Relaxed structures: Fm-3m NaCl(110) on I-42d AgGaS2(101)

3 cells of NaCl(110) on 2 of AgGaS2(101), with [001] along [010]; the film is strained by +3.3% and +0.2% in the plane and −0.8% along its normal. The learned potential PET-MAD placed the film on the substrate, for up to three pairs of terminations. DFT then relaxed up to 6 Å on each side of the interface, with the rest of the substrate held and the rest of the film rigid, and the same atoms of each slab alone.

The interface (20 Ag, 30 Cl, 20 Ga, 30 Na and 40 S atoms), relaxed in r2SCAN+rVV10:
140
Lattice="5.7346 0 0 0 11.8003 0 0 0 57.6" pbc="T T F"
S 4.384 3.413 7.084
S 1.516 9.313 7.084
S 1.589 1.16 7.88
S 4.456 7.06 7.88
Ga 5.394 5.062 8.095
Ga 2.527 10.963 8.095
Ga 2.873 2.864 8.65
Ga 0.005 8.764 8.65
S 1.555 4.713 9.21
S 4.422 10.613 9.21
Ag 0.126 0.816 9.919
Ag 2.994 6.716 9.919
S 4.058 2.475 10.589
S 1.191 8.375 10.589
Ag 5.728 4.291 11.183
Ag 2.861 10.191 11.183
S 1.434 0.329 12.037
S 4.301 6.229 12.037
Ga 2.867 2.046 12.474
Ga 0 7.947 12.474
S 1.651 3.87 13.1
S 4.518 9.77 13.1
Ga 2.867 5.693 13.727
Ga 0 11.593 13.727
S 4.301 1.511 14.163
S 1.434 7.411 14.163
Ag 0 3.44 14.979
Ag 2.867 9.34 14.979
S 4.084 5.263 15.606
S 1.216 11.163 15.606
Ag 2.867 1.186 16.233
Ag 0 7.087 16.233
S 1.434 3.115 17.049
S 4.301 9.015 17.049
Ga 2.867 4.833 17.485
Ga 0 10.733 17.485
S 4.518 0.756 18.112
S 1.651 6.657 18.112
Ga 0 2.58 18.738
Ga 2.867 8.48 18.738
S 4.301 4.298 19.175
S 1.434 10.198 19.175
Ag 2.867 0.326 19.991
Ag 0 6.227 19.991
S 1.216 2.15 20.618
S 4.084 8.05 20.618
Ag 2.867 3.973 21.244
Ag 0 9.873 21.244
S 4.301 0.002 22.061
S 1.434 5.902 22.061
Ga 0 1.72 22.497
Ga 2.867 7.62 22.497
S 4.518 3.543 23.124
S 1.651 9.443 23.124
Ga 0 5.367 23.75
Ga 2.867 11.267 23.75
S 1.434 1.184 24.187
S 4.301 7.085 24.187
Ag 2.867 3.113 25.003
Ag 0 9.014 25.003
S 1.216 4.937 25.63
S 4.084 10.837 25.63
Ag 2.808 6.795 26.218
Ag 0.126 0.764 26.338
S 4.367 2.732 26.986
S 1.398 8.711 27.096
Ga 0.019 4.443 27.506
Ga 2.868 10.399 27.512
S 4.479 6.282 28.047
S 1.791 0.459 28.235
Ga 3.082 2.321 28.803
Ga 5.695 8.089 28.776
S 1.485 3.925 29.175
S 4.324 9.908 29.223
Ag 5.499 0.347 29.647
Ag 2.571 6.179 29.616
S 0.725 7.434 30.741
Ag 2.696 8.878 30.666
S 4.166 2.119 30.772
Ag 1.098 2.386 31.235
Na 4.715 4.405 32.8
Cl 1.615 0.436 32.938
Cl 1.885 4.41 32.926
Na 4.46 0.468 33.011
Na 5.416 8.418 33.138
Cl 2.608 8.523 33.302
Cl 4.738 2.488 34.85
Na 1.866 2.488 34.856
Cl 5.01 6.346 34.87
Na 2.134 6.358 34.887
Na 2.053 10.432 35.035
Cl 4.969 10.413 34.991
Cl 2.02 0.571 36.9
Na 4.888 0.564 36.893
Cl 2.018 4.44 36.878
Na 4.885 4.441 36.855
Cl 2.018 8.374 36.907
Na 4.879 8.364 36.862
Na 2.016 2.493 38.839
Cl 4.883 2.493 38.839
Na 2.016 6.426 38.839
Cl 4.883 6.426 38.839
Na 2.016 10.36 38.839
Cl 4.883 10.36 38.839
Cl 2.016 0.526 40.787
Na 4.883 0.526 40.787
Cl 2.016 4.46 40.787
Na 4.883 4.46 40.787
Cl 2.016 8.393 40.787
Na 4.883 8.393 40.787
Na 2.016 2.493 42.734
Cl 4.883 2.493 42.734
Na 2.016 6.426 42.734
Cl 4.883 6.426 42.734
Na 2.016 10.36 42.734
Cl 4.883 10.36 42.734
Cl 2.016 0.526 44.682
Na 4.883 0.526 44.682
Cl 2.016 4.46 44.682
Na 4.883 4.46 44.682
Cl 2.016 8.393 44.682
Na 4.883 8.393 44.682
Na 2.012 2.494 46.6
Cl 4.885 2.492 46.644
Na 2.012 6.427 46.6
Cl 4.885 6.426 46.644
Na 2.012 10.361 46.6
Cl 4.885 10.359 46.644
Cl 2.017 0.527 48.564
Cl 2.017 4.461 48.564
Cl 2.017 8.394 48.564
Na 4.891 0.529 48.651
Na 4.891 4.462 48.651
Na 4.891 8.396 48.651
Na 2.019 2.492 50.354
Na 2.019 6.425 50.354
Na 2.019 10.359 50.354
Cl 4.887 2.493 50.539
Cl 4.887 6.427 50.539
Cl 4.887 10.36 50.539

The strained slab of Fm-3m NaCl(110) alone (30 Cl and 30 Na atoms), relaxed in r2SCAN+rVV10:
60
Lattice="5.7346 0 0 0 11.8003 0 0 0 30.72" pbc="T T F"
Cl 2.011 0.518 6.582
Cl 2.011 4.452 6.582
Cl 2.011 8.385 6.582
Na 4.875 0.52 6.764
Na 4.875 4.453 6.764
Na 4.875 8.386 6.764
Na 2.011 2.487 8.47
Na 2.011 6.42 8.47
Na 2.011 10.354 8.47
Cl 4.876 2.488 8.557
Cl 4.876 6.422 8.557
Cl 4.876 10.355 8.557
Cl 2.01 0.52 10.479
Na 4.878 0.521 10.518
Cl 2.01 4.453 10.479
Na 4.878 4.455 10.518
Cl 2.01 8.386 10.479
Na 4.878 8.388 10.518
Na 2.011 2.487 12.438
Cl 4.878 2.487 12.438
Na 2.011 6.42 12.438
Cl 4.878 6.42 12.438
Na 2.011 10.354 12.438
Cl 4.878 10.354 12.438
Cl 2.011 0.52 14.386
Na 4.878 0.52 14.386
Cl 2.011 4.454 14.386
Na 4.878 4.454 14.386
Cl 2.011 8.387 14.386
Na 4.878 8.387 14.386
Na 2.011 2.487 16.333
Cl 4.878 2.487 16.333
Na 2.011 6.42 16.333
Cl 4.878 6.42 16.333
Na 2.011 10.354 16.333
Cl 4.878 10.354 16.333
Cl 2.011 0.52 18.281
Na 4.878 0.52 18.281
Cl 2.011 4.454 18.281
Na 4.878 4.454 18.281
Cl 2.011 8.387 18.281
Na 4.878 8.387 18.281
Na 2.007 2.488 20.199
Cl 4.879 2.486 20.243
Na 2.007 6.421 20.199
Cl 4.879 6.42 20.243
Na 2.007 10.354 20.199
Cl 4.879 10.353 20.243
Cl 2.012 0.521 22.163
Na 4.886 0.523 22.25
Cl 2.012 4.455 22.163
Na 4.886 4.456 22.25
Cl 2.012 8.388 22.163
Na 4.886 8.39 22.25
Na 2.013 2.486 23.953
Na 2.013 6.419 23.953
Na 2.013 10.353 23.953
Cl 4.882 2.487 24.138
Cl 4.882 6.421 24.138
Cl 4.882 10.354 24.138

The interface (20 Ag, 30 Cl, 20 Ga, 30 Na and 40 S atoms), relaxed in r2SCAN+rVV10:
140
Lattice="5.7346 0 0 0 11.8003 0 0 0 57.6" pbc="T T F"
S 0.87 5.686 7
S 3.737 11.586 7
Ag 2.686 4.28 7.461
Ag 5.554 10.181 7.461
Ag 5.454 1.109 8.245
Ag 2.586 7.009 8.245
S 4.417 3.369 8.774
S 1.55 9.27 8.774
Ga 0.081 5.209 9.038
Ga 2.948 11.109 9.038
S 1.679 1.091 9.765
S 4.546 6.991 9.765
Ga 2.863 2.936 10.418
Ga 5.731 8.836 10.418
S 1.426 4.65 10.835
S 4.293 10.55 10.835
Ag 0.019 0.664 11.639
Ag 2.886 6.564 11.639
S 4.084 2.476 12.282
S 1.216 8.376 12.282
Ag 0 4.3 12.909
Ag 2.867 10.2 12.909
S 1.434 0.329 13.725
S 4.301 6.229 13.725
Ga 2.867 2.046 14.162
Ga 0 7.947 14.162
S 1.651 3.87 14.788
S 4.518 9.77 14.788
Ga 2.867 5.693 15.415
Ga 0 11.593 15.415
S 4.301 1.511 15.851
S 1.434 7.411 15.851
Ag 0 3.44 16.668
Ag 2.867 9.34 16.668
S 4.084 5.263 17.294
S 1.216 11.163 17.294
Ag 2.867 1.186 17.92
Ag 0 7.087 17.92
S 1.434 3.115 18.737
S 4.301 9.015 18.737
Ga 2.867 4.833 19.173
Ga 0 10.733 19.173
S 4.518 0.756 19.8
S 1.651 6.657 19.8
Ga 0 2.58 20.426
Ga 2.867 8.48 20.426
S 4.301 4.298 20.863
S 1.434 10.198 20.863
Ag 2.867 0.326 21.679
Ag 0 6.227 21.679
S 1.216 2.15 22.306
S 4.084 8.05 22.306
Ag 2.867 3.973 22.932
Ag 0 9.873 22.932
S 4.301 0.002 23.749
S 1.434 5.902 23.749
Ga 0 1.72 24.185
Ga 2.867 7.62 24.185
S 4.518 3.543 24.812
S 1.651 9.443 24.812
Ga 0 5.367 25.438
Ga 2.867 11.267 25.438
S 1.451 1.196 25.879
S 4.3 7.082 25.875
Ag 0.009 9.017 26.705
Ag 2.875 3.144 26.758
S 1.209 4.978 27.319
S 4.039 10.801 27.325
Ag 0.155 0.577 27.98
Ag 2.99 6.695 28.008
S 4.543 2.681 28.62
S 1.429 8.6 28.762
Ga 0.004 4.591 29.242
Ga 2.843 10.345 29.219
Ga 2.624 2.316 29.626
S 1.667 0.348 30.003
S 4.432 6.251 30.011
Ga 5.581 8.18 30.323
S 1.602 3.923 30.69
S 4.282 9.915 30.867
Cl 0.696 7.992 32.48
Na 2.475 0.693 33.006
Na 3.247 8.525 33.045
Cl 5.362 0.726 33.127
Na 2.454 4.723 33.192
Cl 5.237 4.706 33.268
Cl 2.684 10.487 34.916
Cl 2.513 2.657 35.003
Na 5.388 2.677 34.95
Na 5.575 10.7 35.002
Na 5.617 6.534 35.078
Cl 2.73 6.693 35.062
Na 2.634 0.724 36.939
Cl 5.531 8.626 36.874
Cl 5.496 0.725 37.01
Na 2.668 4.632 36.958
Cl 5.527 4.647 37.034
Na 2.659 8.618 36.977
Cl 2.649 2.693 38.925
Na 5.517 2.693 38.925
Cl 2.649 6.627 38.925
Na 5.517 6.627 38.925
Cl 2.649 10.56 38.925
Na 5.517 10.56 38.925
Na 2.649 0.727 40.873
Cl 5.517 0.727 40.873
Na 2.649 4.66 40.873
Cl 5.517 4.66 40.873
Na 2.649 8.594 40.873
Cl 5.517 8.594 40.873
Cl 2.649 2.693 42.82
Na 5.517 2.693 42.82
Cl 2.649 6.627 42.82
Na 5.517 6.627 42.82
Cl 2.649 10.56 42.82
Na 5.517 10.56 42.82
Na 2.649 0.727 44.767
Cl 5.517 0.727 44.767
Na 2.649 4.66 44.767
Cl 5.517 4.66 44.767
Na 2.649 8.594 44.767
Cl 5.517 8.594 44.767
Cl 2.65 2.693 46.729
Na 5.512 2.694 46.686
Cl 2.65 6.626 46.729
Na 5.512 6.628 46.686
Cl 2.65 10.559 46.729
Na 5.512 10.561 46.686
Cl 5.517 0.728 48.65
Cl 5.517 4.661 48.65
Cl 5.517 8.595 48.65
Na 2.657 0.729 48.736
Na 2.657 4.663 48.736
Na 2.657 8.596 48.736
Na 5.519 2.692 50.44
Na 5.519 6.626 50.44
Na 5.519 10.559 50.44
Cl 2.653 2.694 50.624
Cl 2.653 6.627 50.624
Cl 2.653 10.561 50.624
